Relaxed structures from a DFT study of anatase TiO2 with 1 Dy for Ti and 1 Ta for Ti in 8 formula units; lowest arrangement found, stress-free

They can include metastable forms, forms that only their symmetry keeps from distorting, and reference structures, such as a clean host or a free molecule. Many lattices were held, and may come from another functional. Learned potentials proposed many of the starting structures, and made any amorphous part.

A crystal, started in the anatase structure (1 Dy, 16 O, 1 Ta and 6 Ti atoms), relaxed in PBEsol with the lattice free:
24
Lattice="3.8404 3.7815 -0.0162 3.8445 -3.7844 0.0149 -0.013 0.0298 -10.1022" pbc="T T T"
O 3.739 -1.833 -9.763
O 3.904 1.949 -9.78
O 3.812 -3.715 -8.171
O 3.817 0.071 -8.185
Ti 3.923 -1.822 -7.754
Ti 3.877 1.958 -7.773
O 5.742 -1.786 -7.444
O 1.893 -1.741 -7.358
O 3.726 -1.975 -5.842
O 3.919 1.799 -5.843
Ti 5.741 1.906 -5.403
Dy 1.901 1.854 -5.142
O 1.901 -0.274 -4.47
O 5.749 0.236 -4.457
O 1.897 1.88 -2.912
O 5.728 1.919 -2.48
Ti 1.896 -0.072 -2.435
Ta 5.74 -0.004 -2.443
O 3.83 -3.766 -2.029
O 3.808 0.005 -2.042
O 5.746 -0.081 -0.435
O 1.899 0.121 -0.444
Ti 3.831 -3.744 -0.003
Ti 3.767 0.037 -0.021

A crystal, started in the anatase structure (1 Dy, 16 O, 1 Ta and 6 Ti atoms), relaxed in r2SCAN+rVV10 with the lattice free:
24
Lattice="3.8426 3.7824 -0.0164 3.8459 -3.7846 0.0144 -0.0121 0.0293 -10.1002" pbc="T T T"
O 3.729 -1.834 -9.764
O 3.915 1.948 -9.784
O 3.817 -3.717 -8.169
O 3.822 0.071 -8.184
Ti 3.92 -1.823 -7.755
Ti 3.873 1.958 -7.774
O 5.748 -1.792 -7.454
O 1.898 -1.75 -7.362
O 3.733 -1.965 -5.839
O 3.925 1.811 -5.843
Ti 5.749 1.905 -5.405
Dy 1.907 1.852 -5.139
O 1.907 -0.279 -4.464
O 5.755 0.241 -4.454
O 1.901 1.882 -2.905
O 5.72 1.919 -2.463
Ti 1.896 -0.072 -2.435
Ta 5.742 -0.001 -2.441
O 3.829 -3.76 -2.031
O 3.809 -0.001 -2.044
O 5.747 -0.092 -0.434
O 1.899 0.132 -0.442
Ti 3.833 -3.746 -0.006
Ti 3.769 0.036 -0.023

A crystal, started in the anatase structure (DyTaTi6O16), relaxed in LDA with the lattice free:
{"group": "Cm", "cell": {"a": 7.51, "b": 7.6, "c": 10.037, "beta": 90.71}, "sites": [["Dy", "2a", 0.4925, 0.5, 0.4913], ["O", "2a", 0.0046, 0.5, 0.7543], ["O", "2a", 0.0184, 0, 0.2632], ["O", "2a", 0.0278, 0.5, 0.2722], ["O", "2a", 0.2123, 0.5, 0.5579], ["O", "2a", 0.241, 0, 0.9573], ["O", "2a", 0.2689, 0.5, 0.9563], ["O", "2a", 0.2784, 0, 0.5584], ["O", "2a", 0.4974, 0.5, 0.7122], ["O", "4b", 0.0066, 0.2619, 0.0334], ["O", "4b", 0.2521, 0.2517, 0.7983], ["O", "4b", 0.26, 0.2484, 0.1899], ["O", "4b", 0.4781, 0.237, 0.4211], ["Ta", "2a", 0.2516, 0, 0.757], ["Ti", "2a", 0.0003, 0.5, 0.4658], ["Ti", "2a", 0.2436, 0.5, 0.7587], ["Ti", "4b", 0.0099, 0.2472, 0.2317], ["Ti", "4b", 0.2565, 0.2534, 0.9982]]}
